Relaxed structures: CoSn4

Films of CoSn4 with (110) faces were cut to different thicknesses. Each has the bulk's composition, and bare surfaces. The in-plane lattice was held at the bulk's, and all atoms relaxed.

CoSn4 (Ccce), relaxed in LDA (SIESTA):
{"group": "Ccce", "origin": 2, "cell": {"a": 6.104, "b": 11.49, "c": 6.081}, "sites": [["Co", "4a", 0, 0.25, 0.25], ["Sn", "16i", 0.186, 0.125, 0.5644]]}

The (110) surface of CoSn4 (Ccce), 5.4 Å film, relaxed in PBEsol (our DFT code):
10
Lattice="6.1067 0 0 0 6.5178 0 0 0 17.7997" pbc="T T F"
Sn 1.475 1.401 7.126
Sn 4.601 2.095 7.507
Sn 0.517 4.518 7.671
Sn 3.626 5.573 7.787
Co 2.629 3.385 8.449
Co 0.424 2.351 9.35
Sn 5.534 0.163 10.012
Sn 2.536 1.218 10.129
Sn 4.559 3.641 10.293
Sn 1.578 4.335 10.674

The (110) surface of CoSn4 (Ccce), 5.4 Å film, relaxed in r2SCAN (our DFT code):
10
Lattice="6.1598 0 0 0 6.6984 0 0 0 17.7997" pbc="T T F"
Sn 1.601 1.491 7.089
Sn 4.662 2.301 7.471
Sn 0.54 4.588 7.654
Sn 3.459 5.797 8.035
Co 2.662 3.484 8.51
Co 0.418 2.41 9.29
Sn 5.781 0.098 9.765
Sn 2.54 1.306 10.146
Sn 4.577 3.594 10.328
Sn 1.479 4.404 10.71

The (110) surface of CoSn4 (Ccce), 5.4 Å film, relaxed in LDA (SIESTA):
10
Lattice="6.0805 0 0 0 6.5047 0 0 0 17.7997" pbc="T T F"
Sn 1.494 1.398 7.121
Sn 4.587 2.123 7.5
Sn 0.519 4.512 7.662
Sn 3.575 5.571 7.835
Co 2.616 3.372 8.473
Co 0.424 2.352 9.327
Sn 5.546 0.154 9.965
Sn 2.521 1.212 10.138
Sn 4.534 3.601 10.3
Sn 1.546 4.327 10.679

The (110) surface of CoSn4 (Ccce), 8.2 Å film, relaxed in PBEsol (our DFT code):
15
Lattice="6.1067 0 0 0 6.5178 0 0 0 20.5172" pbc="T T F"
Sn 4.402 5.353 6.664
Sn 1.217 5.393 7.448
Sn 1.133 1.876 7.768
Co 2.95 3.6 7.885
Sn 4.288 1.43 8.243
Sn 4.853 4.242 9.418
Sn 1.789 3.881 10.143
Co 5.995 2.138 10.259
Sn 1.789 0.395 10.375
Sn 4.853 0.034 11.099
Sn 4.288 2.846 12.275
Co 2.95 0.676 12.633
Sn 1.133 2.4 12.749
Sn 1.217 5.401 13.069
Sn 4.402 5.441 13.853

The (110) surface of CoSn4 (Ccce), 8.2 Å film, relaxed in r2SCAN (our DFT code):
15
Lattice="6.1598 0 0 0 6.6984 0 0 0 20.5172" pbc="T T F"
Sn 4.463 5.502 6.725
Sn 1.257 5.527 7.406
Sn 1.25 1.829 7.787
Co 2.974 3.685 7.887
Sn 4.447 1.562 8.115
Sn 4.778 4.314 9.521
Sn 1.663 4.02 10.061
Co 6.006 2.197 10.259
Sn 1.663 0.374 10.457
Sn 4.778 0.08 10.996
Sn 4.447 2.832 12.402
Co 2.974 0.71 12.631
Sn 1.25 2.565 12.73
Sn 1.257 5.565 13.111
Sn 4.463 5.591 13.792

The (110) surface of CoSn4 (Ccce), 8.2 Å film, relaxed in LDA (SIESTA):
15
Lattice="6.0805 0 0 0 6.5047 0 0 0 20.5172" pbc="T T F"
Sn 4.382 5.315 6.689
Sn 1.212 5.354 7.44
Sn 1.149 1.845 7.756
Co 2.939 3.576 7.919
Sn 4.304 1.436 8.205
Sn 4.807 4.22 9.46
Sn 1.753 3.878 10.139
Co 5.967 2.134 10.259
Sn 1.753 0.39 10.379
Sn 4.807 0.047 11.057
Sn 4.304 2.832 12.312
Co 2.939 0.691 12.598
Sn 1.149 2.422 12.761
Sn 1.212 5.418 13.077
Sn 4.382 5.457 13.828

The (110) surface of CoSn4 (Ccce), 10.9 Å film, relaxed in PBEsol (our DFT code):
20
Lattice="6.1067 0 0 0 6.5178 0 0 0 23.2346" pbc="T T F"
Sn 4.612 5.364 6.666
Sn 1.415 5.363 7.459
Sn 1.314 1.86 7.847
Co 3.18 3.581 7.839
Sn 4.433 1.382 8.316
Sn 5.12 4.246 9.368
Sn 2.012 3.878 10.105
Co 0.051 2.119 10.339
Sn 1.939 0.36 10.475
Sn 4.905 0.015 11.152
Sn 4.255 2.801 12.082
Sn 1.115 2.456 12.76
Co 3.002 0.696 12.895
Sn 1.041 5.456 13.129
Sn 4.04 5.088 13.867
Sn 4.727 1.434 14.918
Sn 1.739 0.956 15.387
Co 5.98 5.752 15.396
Sn 1.638 3.971 15.775
Sn 4.548 3.969 16.568

The (110) surface of CoSn4 (Ccce), 10.9 Å film, relaxed in r2SCAN (our DFT code) (doubtful):
20
Lattice="6.1598 0 0 0 6.6984 0 0 0 23.2346" pbc="T T F"
Sn 1.506 5.373 6.921
Sn 4.654 5.373 6.921
Co 3.08 3.529 7.797
Sn 1.487 1.524 7.952
Sn 4.674 1.524 7.952
Sn 1.518 4.13 9.686
Sn 4.642 4.13 9.686
Co 0 2.13 10.348
Sn 1.585 0.158 10.757
Sn 4.574 0.158 10.757
Sn 1.495 2.736 12.477
Sn 4.666 2.736 12.478
Co 3.08 0.764 12.886
Sn 1.562 5.463 13.549
Sn 4.598 5.462 13.549
Sn 1.593 1.37 15.283
Sn 4.566 1.37 15.283
Co 0 6.063 15.438
Sn 1.574 4.22 16.313
Sn 4.585 4.219 16.313

The (110) surface of CoSn4 (Ccce), 10.9 Å film, relaxed in LDA (SIESTA):
20
Lattice="6.0805 0 0 0 6.5047 0 0 0 23.2346" pbc="T T F"
Sn 4.572 5.323 6.704
Sn 1.388 5.303 7.458
Sn 1.324 1.809 7.859
Co 3.16 3.547 7.879
Sn 4.437 1.373 8.305
Sn 5.088 4.217 9.402
Sn 1.989 3.865 10.11
Co 0.056 2.103 10.354
Sn 1.925 0.343 10.487
Sn 4.875 0.019 11.136
Sn 4.246 2.792 12.099
Sn 1.115 2.467 12.747
Co 2.985 0.708 12.881
Sn 1.051 5.45 13.125
Sn 4.033 5.098 13.832
Sn 4.684 1.437 14.93
Sn 1.716 1.002 15.375
Co 5.961 5.768 15.356
Sn 1.652 4.012 15.777
Sn 4.549 3.992 16.531
